Relaxed point defects in AsS (Pbcn)

Each is one defect in a periodic cell, named by the atoms that it adds and removes. Nearby atoms may have rearranged, and its site needn't be the most stable one. Unless it was free, the lattice is the bulk crystal's, which may come from another functional.

One interstitial Co atom (As64CoS64, charge +3), loosely relaxed in r2SCAN+rVV10:
129
Lattice="7.4808 -10.3428 0 -7.4808 -10.3428 0 0 0 -18.4633" pbc="T T T"
Co -2.775 -7.715 -18.39
As 2.723 -11.507 -17.8
As -4.539 -11.184 -17.755
S 2.845 -9.234 -17.823
As 0.99 -16.61 -17.682
S 0.907 -14.375 -17.685
S 6.47 -9.156 -17.669
As 1.034 -6.294 -17.651
S 0.756 -4.073 -17.682
S -2.681 -14.315 -17.593
S -4.506 -8.939 -17.56
S -2.786 -4.038 -17.503
S -1.033 -8.866 -17.434
As -2.741 -16.458 -16.863
As 6.549 -11.282 -16.824
As -1.053 -11.067 -16.839
As -2.798 -6.108 -16.615
S -6.596 -11.029 -15.461
S 0.825 -10.982 -15.495
S 2.865 -5.877 -15.52
S 4.748 -11.171 -15.391
S -0.996 -16.386 -15.34
S 2.84 -16.279 -15.323
S -2.737 -11.135 -15.254
S -1.008 -6.073 -15.22
As -4.669 -14.053 -14.815
As 0.899 -19.227 -14.717
As -0.942 -14.205 -14.725
As 2.842 -14.075 -14.706
As 4.703 -9.022 -14.679
As 0.907 -8.852 -14.718
As -2.805 -8.993 -14.577
As -0.98 -3.872 -14.643
As 0.933 -14.25 -13.05
As -2.833 -14.078 -13.05
As 2.8 -9.071 -13.059
As 0.975 -3.898 -13.075
As -0.933 -19.274 -12.963
As -4.738 -9.06 -12.992
As 4.652 -14.095 -12.922
As -0.895 -8.907 -12.924
S 0.997 -16.422 -12.455
S 2.749 -11.245 -12.478
S 1.037 -6.074 -12.494
S -2.856 -16.239 -12.383
S -4.775 -11.243 -12.445
S -0.842 -11.081 -12.303
S 6.585 -11.095 -12.314
S -2.876 -5.918 -12.283
As -6.539 -11.323 -10.958
As 1.002 -11.31 -10.964
As 2.804 -6.125 -11.006
As 2.752 -16.479 -10.943
S 2.771 -3.987 -10.263
S 2.729 -14.333 -10.221
S -6.521 -9.187 -10.197
S 1.032 -9.174 -10.203
S -0.848 -14.38 -10.063
S -0.81 -4.047 -10.075
S -2.905 -9.219 -10.036
S 4.603 -9.241 -9.975
As -0.995 -6.287 -9.861
As -1.035 -16.617 -9.831
As -2.718 -11.463 -9.828
As 4.778 -11.475 -9.724
As -4.782 -9.243 -8.651
As 1.06 -4.056 -8.68
As 1.015 -14.386 -8.647
As 2.72 -9.236 -8.605
S 0.879 -6.295 -8.458
S 0.829 -16.627 -8.43
S -4.597 -11.483 -8.437
S 2.898 -11.475 -8.344
S -2.722 -6.343 -8.288
S -2.736 -16.68 -8.236
S -0.996 -11.524 -8.249
S 6.489 -11.53 -8.139
As -2.751 -4.202 -7.557
As -2.751 -14.546 -7.485
As -0.981 -9.388 -7.514
As 6.497 -9.383 -7.42
S 2.885 -14.761 -6.199
S -6.607 -9.585 -6.076
S 0.844 -9.579 -6.113
S 2.888 -4.416 -6.133
S -0.992 -4.257 -6.054
S -0.997 -14.611 -5.964
S -2.756 -9.461 -6.033
S 4.753 -9.445 -5.901
As -4.649 -6.589 -5.595
As -2.812 -11.644 -5.475
As 2.851 -6.585 -5.516
As -0.905 -6.442 -5.525
As -0.95 -16.788 -5.409
As 0.898 -11.727 -5.422
As 0.911 -1.397 -5.397
As 4.692 -11.614 -5.302
As -2.794 -6.625 -3.864
As 0.956 -6.492 -3.853
As 1.008 -16.864 -3.847
As -4.648 -11.664 -3.765
As -0.992 -11.812 -3.724
As 2.747 -11.623 -3.693
As 4.654 -6.641 -3.723
As -0.892 -1.451 -3.607
S -4.665 -9.447 -3.157
S 0.977 -4.344 -3.152
S 1.111 -14.732 -3.108
S -0.921 -9.594 -3.088
S 2.693 -9.438 -3.085
S -2.814 -4.49 -3.131
S -2.901 -14.843 -2.973
S 6.657 -9.616 -2.946
As 2.917 -14.684 -1.682
As -2.754 -9.341 -1.672
As 2.72 -4.266 -1.646
As -6.612 -9.388 -1.397
As 1.112 -9.343 -1.379
S 0.966 -11.535 -0.886
S -2.829 -11.421 -0.885
As 4.751 -9.317 -0.862
S -4.61 -6.55 -0.935
S 2.643 -6.411 -0.863
S -0.754 -16.683 -0.757
S 4.562 -11.556 -0.841
S -6.344 -11.508 -0.844
S -1.011 -6.474 -0.793
As -0.95 -14.427 -0.688
As -1.111 -4.182 -0.619

One interstitial Co atom (As64CoS64, charge +1, atomic moments summing to 1.9 μB), loosely relaxed in r2SCAN+rVV10:
129
Lattice="7.4808 -10.3428 0 -7.4808 -10.3428 0 0 0 -18.4633" pbc="T T T"
Co -2.772 -7.734 -18.392
As 1.043 -16.628 -17.801
As 2.754 -11.517 -17.795
As -4.591 -11.279 -17.769
S 2.847 -9.249 -17.82
As 0.971 -6.31 -17.769
S 0.883 -14.389 -17.689
S -4.648 -9.066 -17.673
S 0.798 -4.067 -17.685
S -2.711 -14.337 -17.558
S 6.466 -9.17 -17.637
S -0.914 -9.011 -17.503
S -2.765 -4.007 -17.471
As -2.755 -16.466 -16.771
As 6.535 -11.296 -16.807
As -0.949 -11.138 -16.841
As -2.793 -6.099 -16.606
S 4.738 -11.171 -15.355
S -6.63 -11.061 -15.417
S 0.887 -11.048 -15.421
S 2.873 -5.858 -15.442
S -1.002 -16.368 -15.273
S 2.836 -16.221 -15.323
S -2.705 -11.141 -15.311
S -0.994 -6.032 -15.202
As 0.905 -19.233 -14.774
As -4.65 -14.033 -14.771
As 0.936 -8.884 -14.768
As -0.946 -14.183 -14.69
As 2.826 -14.032 -14.697
As -2.778 -8.993 -14.662
As 4.695 -9.012 -14.681
As -0.955 -3.837 -14.638
As -4.712 -9.023 -13.064
As 2.792 -9.034 -13.062
As -0.912 -19.227 -12.997
As 0.936 -14.189 -13.027
As -2.824 -14.039 -13.004
As -0.886 -8.866 -12.986
As 0.979 -3.847 -13.049
As 4.658 -14.044 -12.931
S -4.757 -11.197 -12.467
S 1.03 -6.024 -12.462
S 1.001 -16.368 -12.443
S 2.761 -11.203 -12.436
S -2.858 -16.199 -12.329
S -0.851 -11.026 -12.304
S 6.589 -11.039 -12.301
S -2.87 -5.866 -12.281
As -6.518 -11.281 -10.978
As 0.99 -11.275 -10.964
As 2.791 -6.101 -10.973
As 2.757 -16.446 -10.945
S 2.732 -14.308 -10.197
S -6.498 -9.152 -10.194
S 1.017 -9.146 -10.18
S 2.763 -3.968 -10.206
S -0.823 -4.024 -10.05
S -0.854 -14.366 -10.037
S -2.897 -9.2 -10.023
S 4.6 -9.213 -9.972
As -1.028 -16.606 -9.851
As -1.001 -6.265 -9.874
As 4.774 -11.452 -9.76
As -2.716 -11.443 -9.833
As 1.014 -14.379 -8.627
As -4.775 -9.225 -8.639
As 2.719 -9.221 -8.6
As 1.041 -4.045 -8.639
S 0.862 -6.286 -8.455
S 0.836 -16.621 -8.439
S -4.595 -11.467 -8.443
S 2.896 -11.462 -8.375
S -2.738 -16.689 -8.263
S -2.731 -6.341 -8.303
S -1.003 -11.525 -8.247
S 6.489 -11.523 -8.182
As -2.761 -4.206 -7.554
As -2.765 -14.56 -7.504
As -0.985 -9.396 -7.485
As 6.503 -9.389 -7.426
S 2.877 -14.781 -6.199
S 2.876 -4.45 -6.151
S -6.607 -9.621 -6.081
S 0.84 -9.614 -6.1
S -1.005 -4.277 -6.051
S -1.011 -14.631 -5.99
S -2.755 -9.489 -6.001
S 4.755 -9.464 -5.917
As -4.657 -6.609 -5.587
As 2.837 -6.617 -5.516
As -0.931 -6.46 -5.506
As -0.958 -16.809 -5.424
As 0.911 -11.775 -5.43
As -2.819 -11.674 -5.445
As 0.897 -1.439 -5.403
As 4.685 -11.636 -5.318
As 0.986 -16.857 -3.845
As -4.682 -11.71 -3.758
As -2.817 -6.64 -3.842
As 0.946 -6.505 -3.845
As -0.967 -11.864 -3.726
As 2.755 -11.633 -3.7
As 4.649 -6.658 -3.733
As -0.911 -1.459 -3.616
S 1.059 -14.701 -3.184
S 0.986 -4.347 -3.192
S -0.907 -9.671 -3.056
S -4.688 -9.506 -3.141
S 2.686 -9.459 -3.085
S -2.842 -4.499 -3.113
S -2.896 -14.855 -3.008
S 6.664 -9.645 -2.93
As 2.84 -14.63 -1.726
As 2.727 -4.279 -1.678
As -2.724 -9.409 -1.579
As -6.518 -9.411 -1.391
As 1.089 -9.374 -1.357
S -4.657 -6.452 -0.952
S -6.392 -11.56 -0.861
S 1.001 -11.572 -0.886
S -2.842 -11.52 -0.899
S 2.668 -6.416 -0.905
S -0.788 -16.685 -0.783
S 4.589 -11.561 -0.834
As 4.789 -9.322 -0.847
S -0.941 -6.38 -0.795
As -0.989 -14.436 -0.651
As -1.082 -4.108 -0.596

One interstitial Co atom (As64CoS64, charge -1), relaxed in r2SCAN+rVV10:
129
Lattice="7.4808 -10.3428 0 -7.4808 -10.3428 0 0 0 -18.4633" pbc="T T T"
As 2.745 -11.438 -17.909
As 1.024 -16.613 -17.843
As -4.767 -11.301 -17.787
As 0.985 -6.223 -17.849
S 0.856 -14.362 -17.675
S 2.869 -9.181 -17.708
S 0.848 -3.992 -17.617
S -2.774 -3.874 -17.566
S -2.741 -14.309 -17.504
S 6.44 -9.139 -17.479
S -4.923 -9.09 -17.386
S -0.823 -9.146 -17.37
As -2.776 -16.451 -16.762
As 6.429 -11.307 -16.754
Co -2.867 -8.664 -16.844
As -0.86 -11.38 -16.685
As -2.791 -6.401 -16.746
S 2.83 -16.363 -15.376
S 2.886 -5.891 -15.386
S -1.008 -16.4 -15.264
S -6.777 -11.153 -15.294
S 4.649 -11.23 -15.276
S 0.937 -11.113 -15.311
S -2.649 -11.356 -15.193
S -1.017 -6.142 -15.229
As 0.834 -19.306 -14.76
As 2.821 -14.184 -14.816
As -4.661 -14.066 -14.755
As -0.958 -14.229 -14.667
As 0.943 -8.918 -14.721
As -0.98 -3.955 -14.735
As -2.798 -9.168 -14.644
As 4.662 -9.061 -14.648
As 0.973 -14.218 -13.08
As -4.774 -9.052 -13.076
As 0.928 -3.869 -13.087
As -0.964 -19.24 -12.952
As 4.633 -14.088 -13.042
As -2.834 -14.039 -12.983
As 2.788 -9.029 -13.001
As -0.895 -8.86 -12.983
S -4.803 -11.222 -12.451
S 0.993 -16.378 -12.417
S 2.742 -11.203 -12.397
S 1.015 -6.035 -12.448
S -2.867 -16.194 -12.279
S -0.856 -11.019 -12.272
S -2.884 -5.885 -12.289
S 6.549 -11.049 -12.233
As 2.764 -6.094 -10.951
As 2.761 -16.448 -10.943
As -6.543 -11.289 -10.927
As 0.98 -11.27 -10.91
S 2.739 -14.317 -10.176
S -6.489 -9.142 -10.2
S 1.013 -9.132 -10.166
S 2.731 -3.963 -10.181
S -2.907 -9.196 -10.061
S -0.842 -14.371 -10.017
S 4.593 -9.194 -10.008
S -0.848 -4.037 -10.026
As -1.021 -16.613 -9.857
As -2.736 -11.438 -9.903
As 4.762 -11.435 -9.88
As -1.026 -6.276 -9.851
As 1.022 -14.399 -8.601
As -4.764 -9.225 -8.629
As 2.731 -9.23 -8.578
As 1.016 -4.054 -8.607
S -4.595 -11.466 -8.472
S 0.838 -16.639 -8.428
S 2.888 -11.469 -8.44
S 0.839 -6.295 -8.433
S -2.739 -16.702 -8.281
S -1.019 -11.529 -8.325
S 6.485 -11.533 -8.298
S -2.739 -6.362 -8.273
As -0.973 -9.398 -7.561
As -2.769 -14.573 -7.51
As 6.526 -9.4 -7.537
As -2.769 -4.232 -7.5
S 2.874 -14.823 -6.157
S 0.876 -9.655 -6.23
S -6.594 -9.647 -6.191
S 2.871 -4.479 -6.167
S -2.731 -9.483 -6.066
S -1.015 -14.651 -6.011
S 4.772 -9.48 -6.038
S -1.012 -4.308 -6.009
As 0.954 -11.83 -5.597
As -2.784 -11.662 -5.48
As -4.643 -6.638 -5.465
As 2.838 -6.637 -5.48
As 0.931 -1.463 -5.505
As -0.954 -16.821 -5.394
As 4.736 -11.655 -5.44
As -0.956 -6.479 -5.396
As 2.796 -11.655 -3.861
As 0.961 -16.804 -3.774
As -0.875 -11.824 -3.83
As -4.666 -11.63 -3.82
As 0.965 -6.458 -3.788
As -2.821 -6.606 -3.688
As 4.655 -6.605 -3.698
As -0.885 -1.441 -3.726
S -0.817 -9.655 -3.257
S 2.748 -9.473 -3.286
S 1.023 -14.632 -3.195
S -4.718 -9.453 -3.243
S 1.019 -4.281 -3.228
S -2.873 -14.78 -3.058
S 6.645 -9.616 -3.085
S -2.869 -4.438 -3.051
As 0.961 -9.388 -1.843
As 2.787 -14.553 -1.672
As -6.469 -9.359 -1.741
As 2.758 -4.194 -1.709
S 0.987 -11.498 -1.006
S 2.729 -6.322 -0.959
S 2.749 -16.696 -0.943
S -6.442 -11.467 -0.933
S -0.857 -16.623 -0.8
S 4.599 -11.4 -0.823
S -0.846 -6.251 -0.791
S -2.879 -11.31 -0.677
As -1.023 -14.386 -0.616
As 4.756 -9.151 -0.603
As -2.416 -9.092 -0.605
As -1.092 -3.975 -0.54

One interstitial Co atom (As64CoS64, charge -3), loosely relaxed in r2SCAN+rVV10:
129
Lattice="7.4808 -10.3428 0 -7.4808 -10.3428 0 0 0 -18.4633" pbc="T T T"
As 2.852 -11.647 -18.035
As 4.677 -6.673 -18.012
As -2.873 -6.337 -17.955
As -4.704 -11.495 -17.853
S -2.744 -14.226 -17.822
S -2.759 -4.119 -17.778
S 2.93 -9.341 -17.696
S -4.561 -9.249 -17.68
S 0.819 -14.332 -17.517
S -0.948 -9.211 -17.536
S 6.52 -9.243 -17.458
S 0.823 -3.995 -17.544
As -0.938 -11.36 -16.795
As 6.468 -11.405 -16.802
As 0.896 -6.131 -16.785
As 0.962 -16.49 -16.692
S -4.447 -6.166 -15.486
S -6.628 -11.181 -15.445
S 0.867 -11.13 -15.396
S 2.693 -5.897 -15.37
S -2.716 -11.266 -15.289
S 4.737 -11.28 -15.253
S -0.941 -6.095 -15.318
S -0.998 -16.456 -14.964
As 0.899 -19.298 -14.857
As 2.676 -14.245 -14.811
As -2.79 -9.07 -14.774
As 4.677 -9.073 -14.78
As 0.904 -8.961 -14.798
As -1.054 -3.93 -14.686
As 2.641 -3.736 -14.735
As -1.11 -14.233 -14.616
Co 1.173 -16.014 -14.472
As -4.712 -8.999 -13.157
As -0.926 -19.167 -13.096
As 4.517 -14.131 -13.071
As 2.788 -9.006 -13.122
As -0.931 -8.852 -13.052
As 0.777 -14.081 -13.004
As -3.022 -14.032 -12.998
As 0.807 -3.79 -12.994
S -4.769 -11.159 -12.479
S 2.727 -11.158 -12.439
S 0.944 -16.344 -12.308
S -2.996 -16.178 -12.273
S -0.872 -10.991 -12.298
S 6.595 -10.981 -12.327
S 0.9 -5.96 -12.348
S -2.914 -5.899 -12.238
As -6.53 -11.237 -11.003
As 0.971 -11.233 -10.962
As 2.753 -16.425 -10.878
As 2.671 -6.05 -10.898
S -6.487 -9.1 -10.218
S 0.999 -9.098 -10.186
S 2.736 -14.286 -10.088
S -2.905 -9.157 -10.052
S 2.685 -3.924 -10.112
S -0.879 -14.338 -9.954
S 4.581 -9.146 -10.032
As -2.73 -11.399 -9.875
As 4.757 -11.389 -9.879
S -0.89 -3.998 -9.941
As -1.065 -16.576 -9.79
As -1.042 -6.243 -9.801
As -4.78 -9.18 -8.651
As 2.713 -9.182 -8.62
As 1.006 -14.368 -8.541
S -4.593 -11.42 -8.464
S 2.898 -11.422 -8.452
As 0.981 -4.02 -8.522
S 0.8 -16.611 -8.379
S 0.812 -6.262 -8.367
S -1.016 -11.492 -8.295
S 6.473 -11.487 -8.301
S -2.784 -16.66 -8.223
S -2.758 -6.332 -8.224
As -2.799 -14.528 -7.454
As -0.974 -9.372 -7.493
As 6.52 -9.371 -7.491
As -2.775 -4.195 -7.474
S -6.589 -9.635 -6.175
S 0.873 -9.627 -6.165
S 2.848 -14.802 -6.139
S 2.84 -4.444 -6.114
S -1.019 -14.619 -5.985
S -2.729 -9.459 -6.01
S 4.773 -9.462 -5.997
S -1.005 -4.271 -5.992
As 0.933 -11.788 -5.472
As -4.632 -6.618 -5.456
As 0.94 -1.452 -5.469
As -2.765 -11.632 -5.393
As 4.731 -11.635 -5.381
As 2.835 -6.594 -5.383
As -0.947 -6.441 -5.36
As -0.994 -16.789 -5.345
As 0.966 -16.837 -3.775
As -4.67 -11.629 -3.773
As 2.816 -11.628 -3.765
As -0.888 -11.76 -3.7
As -2.813 -6.524 -3.668
As 0.951 -6.438 -3.709
As -0.875 -1.405 -3.686
As 4.652 -6.49 -3.597
S -4.711 -9.454 -3.186
S 2.753 -9.448 -3.228
S 1.063 -14.696 -3.128
S -2.866 -14.632 -3.096
S -0.848 -9.593 -3.059
S 6.681 -9.58 -3.088
S -2.831 -4.33 -3.136
S 1.017 -4.339 -2.978
As -6.487 -9.386 -1.678
As 1.022 -9.407 -1.685
As 2.872 -14.566 -1.643
As -4.434 -14.521 -1.392
S 1.01 -11.569 -1.064
S 2.818 -16.738 -1.018
S -6.438 -11.544 -0.97
S -1.016 -16.672 -0.896
S 4.592 -11.773 -0.885
S 2.841 -6.382 -0.925
S -0.972 -6.343 -0.854
S -2.829 -11.476 -0.798
As -0.867 -4.085 -0.748
As -0.903 -14.379 -0.621
As -2.692 -9.25 -0.627
As 4.767 -9.04 -0.497

One interstitial Co atom (As64CoS64, charge -2, atomic moments summing to 0.6 μB), relaxed in r2SCAN+rVV10:
129
Lattice="7.4808 -10.3428 0 -7.4808 -10.3428 0 0 0 -18.4633" pbc="T T T"
As 2.764 -11.426 -17.906
As 0.908 -6.222 -17.863
As 1.048 -16.624 -17.825
As -4.726 -11.359 -17.801
S 2.863 -9.161 -17.709
S 0.858 -14.373 -17.635
S 4.698 -14.098 -17.635
S 0.817 -3.984 -17.62
S -2.756 -14.354 -17.482
S 6.446 -9.113 -17.482
S -0.849 -9.159 -17.387
S -4.881 -9.123 -17.371
Co -2.853 -8.601 -16.864
As 6.434 -11.293 -16.784
As -2.79 -16.505 -16.747
As -0.852 -11.495 -16.677
As -2.802 -6.379 -16.729
S 2.82 -16.354 -15.356
S 2.869 -5.925 -15.381
S -1.022 -16.458 -15.259
S -6.78 -11.157 -15.309
S 0.957 -11.156 -15.321
S 4.649 -11.221 -15.303
S -2.598 -11.452 -15.198
S -1.03 -6.131 -15.205
As 0.848 -19.311 -14.789
As 2.813 -14.173 -14.81
As -4.667 -14.093 -14.779
As 0.94 -8.956 -14.764
As -0.955 -14.271 -14.698
As -2.787 -9.222 -14.717
As 4.661 -9.057 -14.667
As -0.985 -3.94 -14.735
As 0.959 -14.217 -13.083
As -4.748 -9.058 -13.125
As 0.93 -3.858 -13.1
As -0.96 -19.23 -12.978
As 4.629 -14.074 -13.042
As -2.832 -14.046 -13.013
As 2.778 -9.027 -13.031
As -0.903 -8.868 -13.037
S -4.8 -11.221 -12.468
S 0.994 -16.375 -12.413
S 2.749 -11.193 -12.393
S 1.003 -6.025 -12.449
S -2.872 -16.195 -12.284
S -0.851 -11.017 -12.279
S -2.881 -5.873 -12.288
S 6.548 -11.035 -12.24
As 2.757 -6.093 -10.964
As 2.765 -16.448 -10.948
As -6.538 -11.285 -10.948
As 0.98 -11.267 -10.921
S 2.736 -14.316 -10.174
S -6.482 -9.141 -10.208
S 1.013 -9.132 -10.163
S 2.732 -3.964 -10.179
S -2.903 -9.198 -10.068
S -0.847 -14.372 -10.014
S 4.595 -9.19 -10.001
S -0.847 -4.031 -10.023
As -1.023 -16.615 -9.858
As -2.732 -11.44 -9.912
As 4.766 -11.43 -9.879
As -1.026 -6.273 -9.857
As 1.02 -14.397 -8.605
As -4.762 -9.225 -8.64
As 2.728 -9.228 -8.579
As 1.019 -4.052 -8.608
S -4.592 -11.466 -8.48
S 0.835 -16.637 -8.43
S 2.895 -11.467 -8.437
S 0.837 -6.293 -8.434
S -2.739 -16.706 -8.278
S -1.02 -11.533 -8.327
S 6.489 -11.531 -8.296
S -2.738 -6.362 -8.276
As -0.975 -9.404 -7.559
As -2.77 -14.58 -7.499
As 6.534 -9.4 -7.529
As -2.772 -4.234 -7.499
S 2.868 -14.826 -6.158
S 0.874 -9.66 -6.229
S -6.585 -9.65 -6.186
S 2.871 -4.487 -6.157
S -2.73 -9.488 -6.063
S -1.018 -14.655 -6
S 4.781 -9.475 -6.031
S -1.017 -4.306 -6.006
As 0.96 -11.833 -5.585
As -2.781 -11.665 -5.47
As 2.836 -6.642 -5.459
As 0.935 -1.461 -5.482
As -0.959 -16.823 -5.371
As 4.745 -11.646 -5.42
As -4.646 -6.637 -5.449
As -0.966 -6.476 -5.385
As 0.96 -16.792 -3.755
As -0.872 -11.821 -3.819
As -4.656 -11.629 -3.801
As 2.8 -11.641 -3.846
As 0.954 -6.45 -3.774
As -2.826 -6.583 -3.67
As 4.65 -6.597 -3.673
As -0.879 -1.418 -3.7
S -0.818 -9.653 -3.254
S 2.74 -9.457 -3.288
S 1.016 -14.623 -3.188
S -4.699 -9.453 -3.231
S 1.015 -4.272 -3.232
S 6.666 -9.591 -3.071
S -2.885 -4.41 -3.058
S -2.88 -14.775 -3.034
As 0.953 -9.386 -1.828
As 2.786 -14.536 -1.651
As -6.443 -9.358 -1.715
As 2.741 -4.197 -1.687
S 1 -11.499 -1.006
S 2.688 -6.327 -0.96
S 2.766 -16.68 -0.929
S -6.432 -11.474 -0.939
S -0.838 -16.629 -0.782
S 4.615 -11.349 -0.819
S -0.911 -6.229 -0.787
S -2.864 -11.369 -0.651
As -1.025 -14.393 -0.57
As -2.396 -9.081 -0.591
As 4.749 -9.099 -0.592
As -1.105 -3.91 -0.573

One interstitial Co atom (As64CoS64, atomic moments summing to 1.1 μB), loosely relaxed in r2SCAN+rVV10:
129
Lattice="7.4808 -10.3428 0 -7.4808 -10.3428 0 0 0 -18.4633" pbc="T T T"
As -4.678 -12.025 -18.069
As 2.736 -11.43 -17.855
As 0.992 -6.353 -17.863
As 1.065 -16.576 -17.829
S -4.686 -8.952 -17.836
S 0.847 -14.331 -17.677
S 2.938 -9.207 -17.669
S 6.537 -9.144 -17.554
S 0.825 -4.117 -17.644
S -2.716 -14.383 -17.49
S -1.108 -9.129 -17.457
S -2.727 -3.956 -17.496
As -1.027 -11.252 -16.763
As 6.616 -11.257 -16.779
As -2.779 -6.095 -16.755
As -2.734 -16.512 -16.734
Co -4.541 -10.559 -16.411
S 2.861 -16.187 -15.406
S 0.784 -11.067 -15.392
S 2.887 -5.93 -15.402
S 4.874 -11.221 -15.271
S -6.489 -10.994 -15.34
S -0.985 -16.39 -15.229
S -1.028 -6.047 -15.236
S -2.818 -11.188 -15.136
As -4.652 -14.105 -14.758
As 0.891 -8.896 -14.757
As -0.956 -14.209 -14.659
As 2.83 -14.029 -14.729
As 4.735 -9.051 -14.67
As -0.953 -3.873 -14.655
As 0.933 -19.163 -14.624
As -2.834 -8.97 -14.544
As 2.789 -9.044 -13.081
As 0.953 -14.193 -13.039
As -2.839 -14.059 -12.975
As 4.655 -14.043 -12.959
As 0.968 -3.873 -13.048
As -0.937 -19.229 -12.908
As -4.712 -8.994 -12.89
As -0.886 -8.859 -12.929
S 2.718 -11.215 -12.482
S 1.011 -16.366 -12.436
S -4.754 -11.186 -12.363
S 1.02 -6.04 -12.432
S -2.87 -16.211 -12.279
S 6.625 -11.054 -12.27
S -0.883 -11.024 -12.28
S -2.879 -5.861 -12.287
As 0.978 -11.275 -10.955
As 2.764 -16.437 -10.932
As -6.52 -11.28 -10.88
As 2.771 -6.106 -10.931
S 2.734 -14.303 -10.18
S 1.012 -9.136 -10.216
S 2.74 -3.973 -10.172
S -6.499 -9.145 -10.128
S -0.846 -14.371 -10.018
S -2.905 -9.192 -9.983
S 4.586 -9.204 -10.043
S -0.84 -4.033 -10.022
As 4.76 -11.445 -9.854
As -1.024 -16.611 -9.83
As -2.733 -11.436 -9.83
As -1.027 -6.272 -9.835
As 1.017 -14.386 -8.6
As -4.768 -9.225 -8.556
As 2.722 -9.225 -8.624
As 1.018 -4.055 -8.598
S 2.882 -11.466 -8.456
S 0.84 -16.626 -8.417
S -4.594 -11.468 -8.404
S 0.837 -6.295 -8.422
S -2.741 -16.692 -8.261
S -0.999 -11.516 -8.279
S 6.46 -11.525 -8.264
S -2.748 -6.345 -8.269
As -2.771 -14.56 -7.491
As -0.962 -9.381 -7.519
As 6.488 -9.388 -7.5
As -2.772 -4.212 -7.499
S 2.866 -14.804 -6.16
S 0.886 -9.632 -6.188
S 2.865 -4.466 -6.153
S -6.641 -9.62 -6.142
S -1.021 -14.642 -5.994
S -2.72 -9.458 -6.025
S 4.718 -9.475 -6.028
S -1.013 -4.297 -6.011
As 0.923 -11.797 -5.521
As -4.656 -6.623 -5.483
As 2.826 -6.634 -5.499
As 0.888 -1.439 -5.46
As -0.954 -16.822 -5.405
As -2.787 -11.634 -5.429
As 4.686 -11.646 -5.41
As -0.97 -6.475 -5.419
As 0.958 -16.811 -3.782
As -0.899 -11.786 -3.754
As -4.697 -11.615 -3.794
As 2.774 -11.643 -3.804
As 0.947 -6.49 -3.81
As -2.834 -6.607 -3.714
As 4.648 -6.642 -3.722
As -0.944 -1.426 -3.693
S 0.998 -14.624 -3.221
S 2.738 -9.472 -3.187
S -4.762 -9.436 -3.224
S 1 -4.318 -3.204
S -2.886 -14.822 -3.05
S -0.84 -9.62 -3.116
S -2.872 -4.434 -3.072
S 6.555 -9.625 -3.013
As 2.761 -14.505 -1.739
As 0.955 -9.39 -1.723
As 2.754 -4.272 -1.708
As -6.449 -9.38 -1.626
S 2.763 -16.624 -0.952
S -6.464 -11.547 -1.016
S 2.726 -6.407 -0.952
S 0.983 -11.514 -0.935
S -2.878 -11.432 -0.894
S -0.814 -16.649 -0.79
S 4.605 -11.491 -0.794
S -0.877 -6.325 -0.801
As 4.812 -9.249 -0.692
As -1.015 -14.413 -0.623
As -2.804 -9.179 -0.647
As -1.021 -4.077 -0.613
